Relaxed point defects in Si3N4 (P31c)

Each is one defect in a periodic cell, named by the atoms that it adds and removes. Nearby atoms may have rearranged, and its site needn't be the most stable one. Unless it was free, the lattice is the bulk crystal's, which may come from another functional.

B in place of one Si atom (BN48Si35, charge -1), loosely relaxed in r2SCAN:
84
Lattice="3.8762 -6.7138 5.6191 -7.7524 0 5.6191 -3.8762 -6.7138 -5.6191" pbc="T T T"
N -3.873 -6.709 -3.981
N -2.686 -8.849 -2.574
N -6.333 -6.699 -2.592
N -2.626 -4.6 -2.596
N -1.717 -11.098 -1.253
N -5.026 -9.34 -1.261
N -8.77 -6.401 -1.27
N -1.023 -6.413 -1.281
N -5.579 -4.374 -1.299
N -1.154 -2.625 -1.278
N -3.882 -6.697 -1.18
Si -5.507 -6.114 -1.179
Si -2.552 -5.597 -1.172
Si -3.55 -8.4 -1.106
Si -1.383 -9.94 0.03
Si -6.183 -9.607 0.004
Si -7.954 -7.262 0.007
Si -0.286 -7.281 0.045
Si -5.222 -3.281 -0.002
Si -2.296 -2.899 0.008
N -6.306 -6.736 0.217
N -2.649 -4.585 0.213
N -2.618 -8.747 0.29
N -1.154 -10.804 1.53
N -5.585 -9.037 1.532
N -8.771 -7.033 1.538
N -5.02 -4.132 1.525
N -1.679 -2.314 1.537
Si 0.313 -11.718 1.636
B -2.56 -7.833 1.632
Si -5.431 -7.305 1.635
N -1.127 -7.07 1.553
N -3.785 -6.792 1.635
Si -3.528 -5.088 1.632
Si -1.626 -0.578 1.645
Si -10.312 -7.838 1.656
N -3.868 -11.182 2.491
N -7.746 -4.486 2.496
N -0.013 -4.496 2.498
Si -4.092 -12.867 2.808
Si -2.307 -10.461 2.777
Si -5.218 -10.149 2.802
Si -7.954 -6.18 2.813
Si -0.277 -6.203 2.789
Si -6.167 -3.839 2.803
Si 1.55 -3.827 2.825
Si -9.097 -3.447 2.804
Si -1.348 -3.443 2.82
N -2.68 -8.776 2.918
N -6.5 -11.319 3.023
N -6.302 -6.691 3.012
N 1.401 -6.694 3.028
N -2.634 -4.598 3.029
N -6.543 -2.142 3.011
N -5.023 -9.328 4.332
Si -3.534 -8.394 4.375
N -1.036 -6.406 4.359
Si -2.569 -5.593 4.449
N -5.578 -4.401 4.354
Si -7.437 -1.7 4.443
Si -6.433 -12.304 4.452
N -3.89 -6.703 4.467
Si -5.523 -6.144 4.463
Si 2.229 -6.124 4.451
N -7.753 -8.956 5.307
N 0.009 -8.955 5.322
N -3.879 -2.238 5.304
Si -6.177 -9.598 5.607
Si -0.224 -7.265 5.623
Si -5.231 -3.271 5.626
N -6.531 -11.292 5.835
N -2.621 -8.818 5.803
N -6.367 -6.737 5.848
N 1.423 -6.739 5.84
N -2.684 -4.579 5.836
N -6.51 -2.108 5.837
N -5.561 -9.031 7.149
Si -2.569 -7.837 7.239
N -1.033 -7.017 7.155
N -5.042 -4.084 7.166
Si -5.526 -7.294 7.261
N -3.89 -6.714 7.265
Si -3.57 -5.011 7.264
N -3.883 -6.709 10.066

B in place of one Si atom (BN48Si35, charge +1, atomic moments summing to 1.4 μB), loosely relaxed in r2SCAN:
84
Lattice="3.8762 -6.7138 5.6191 -7.7524 0 5.6191 -3.8762 -6.7138 -5.6191" pbc="T T T"
N -3.872 -6.71 -3.941
N -2.685 -8.851 -2.564
N -6.33 -6.691 -2.588
N -2.628 -4.597 -2.589
N -1.721 -11.1 -1.259
N -5.027 -9.347 -1.259
N -8.768 -6.398 -1.271
N -1.022 -6.418 -1.281
N -5.579 -4.368 -1.302
N -1.153 -2.623 -1.278
Si -5.529 -6.102 -1.17
Si -2.538 -5.584 -1.168
Si -3.559 -8.421 -1.106
N -3.883 -6.697 -1.113
Si -1.385 -9.964 0.027
Si -6.194 -9.61 -0.002
Si -7.966 -7.265 0.005
Si -0.265 -7.274 0.021
Si -5.221 -3.274 -0.007
Si -2.291 -2.888 0.005
N -6.313 -6.735 0.221
N -2.643 -4.582 0.218
N -2.614 -8.75 0.293
N -1.15 -10.809 1.527
N -5.583 -9.044 1.527
N -8.773 -7.034 1.541
N -5.029 -4.127 1.519
N -1.681 -2.314 1.54
Si 0.323 -11.716 1.641
B -2.543 -7.848 1.612
Si -5.481 -7.324 1.636
N -1.125 -7.074 1.551
N -3.783 -6.794 1.62
Si -3.534 -5.032 1.633
Si -10.305 -7.843 1.659
Si -1.633 -0.581 1.651
N -3.87 -11.177 2.485
N -7.747 -4.483 2.495
N -0.016 -4.498 2.494
Si -4.095 -12.87 2.811
Si -2.301 -10.488 2.769
Si -5.235 -10.161 2.795
Si -7.958 -6.172 2.803
Si -0.262 -6.195 2.814
Si -6.173 -3.831 2.803
Si 1.556 -3.827 2.816
Si -9.094 -3.444 2.809
Si -1.35 -3.437 2.817
N -2.669 -8.775 2.899
N -6.509 -11.321 3.026
N -6.305 -6.691 3.014
N 1.402 -6.701 3.027
N -2.627 -4.606 3.027
N -6.546 -2.138 3.01
N -5.024 -9.329 4.32
N -5.577 -4.396 4.348
Si -3.54 -8.404 4.384
N -3.889 -6.702 4.406
N -1.035 -6.41 4.36
Si -7.436 -1.704 4.447
Si -6.427 -12.306 4.453
Si -5.536 -6.126 4.459
Si 2.228 -6.129 4.456
Si -2.555 -5.585 4.453
N -7.751 -8.96 5.334
N 0.01 -8.953 5.321
N -3.881 -2.236 5.3
Si -6.157 -9.61 5.617
Si -0.219 -7.264 5.628
Si -5.233 -3.268 5.622
N -6.528 -11.295 5.837
N -2.618 -8.809 5.795
N -6.36 -6.736 5.846
N 1.426 -6.736 5.845
N -2.687 -4.582 5.836
N -6.512 -2.108 5.843
N -5.557 -9.032 7.149
Si -2.561 -7.836 7.243
N -1.031 -7.012 7.154
N -3.889 -6.713 7.241
N -5.045 -4.084 7.162
Si -5.523 -7.299 7.26
Si -3.574 -5.005 7.263
N -3.882 -6.709 10.072

B in place of one Si atom (BN48Si35, atomic moments summing to 0.7 μB), loosely relaxed in r2SCAN:
84
Lattice="3.8762 -6.7138 5.6191 -7.7524 0 5.6191 -3.8762 -6.7138 -5.6191" pbc="T T T"
N -3.874 -6.712 -3.938
N -2.688 -8.851 -2.56
N -6.332 -6.699 -2.582
N -2.628 -4.603 -2.585
N -5.028 -9.346 -1.254
N -8.771 -6.403 -1.266
N -1.02 -6.418 -1.277
N -5.582 -4.371 -1.297
N -1.154 -2.628 -1.274
N -1.72 -11.102 -1.248
Si -5.526 -6.104 -1.168
Si -2.535 -5.59 -1.161
Si -3.553 -8.423 -1.095
N -3.883 -6.698 -1.104
Si -1.374 -9.953 0.031
Si -6.194 -9.615 0.001
Si -7.966 -7.268 0.008
Si -0.279 -7.29 0.042
Si -5.222 -3.274 -0.005
Si -2.294 -2.889 0.01
N -6.312 -6.739 0.224
N -2.648 -4.581 0.221
N -2.613 -8.751 0.301
N -1.152 -10.808 1.534
N -5.588 -9.05 1.533
N -8.774 -7.038 1.543
N -5.027 -4.129 1.524
N -1.681 -2.315 1.543
Si 0.315 -11.717 1.646
B -2.519 -7.852 1.631
Si -5.477 -7.33 1.64
N -1.122 -7.073 1.552
N -3.783 -6.8 1.633
Si -3.529 -5.039 1.638
Si -10.311 -7.844 1.666
Si -1.632 -0.582 1.654
N -3.87 -11.188 2.488
N -7.75 -4.487 2.496
N -0.012 -4.499 2.497
Si -4.096 -12.872 2.813
Si -2.311 -10.475 2.772
Si -5.224 -10.164 2.805
Si -7.961 -6.177 2.811
Si -0.269 -6.204 2.792
Si -6.177 -3.834 2.805
Si 1.551 -3.831 2.83
Si -9.098 -3.446 2.809
Si -1.34 -3.443 2.819
N -2.679 -8.778 2.913
N -6.506 -11.326 3.027
N -6.304 -6.691 3.015
N 1.405 -6.697 3.03
N -2.631 -4.6 3.034
N -6.548 -2.139 3.014
N -5.025 -9.334 4.33
Si -3.54 -8.412 4.375
N -3.89 -6.704 4.408
N -1.032 -6.41 4.359
N -5.582 -4.399 4.353
Si -7.44 -1.703 4.45
Si -6.432 -12.306 4.458
Si -5.537 -6.134 4.466
Si 2.227 -6.126 4.457
Si -2.553 -5.591 4.452
N -7.752 -8.961 5.306
N 0.009 -8.955 5.321
N -3.884 -2.241 5.304
Si -6.176 -9.604 5.611
Si -0.222 -7.267 5.627
Si -5.237 -3.273 5.631
N -6.532 -11.297 5.843
N -2.622 -8.813 5.799
N -6.363 -6.742 5.848
N 1.424 -6.741 5.847
N -2.69 -4.586 5.837
N -6.513 -2.108 5.846
N -5.564 -9.035 7.151
Si -2.564 -7.839 7.242
N -1.031 -7.02 7.158
N -3.89 -6.717 7.24
N -5.044 -4.084 7.17
Si -5.528 -7.301 7.264
Si -3.576 -5.01 7.267
N -3.883 -6.71 10.074
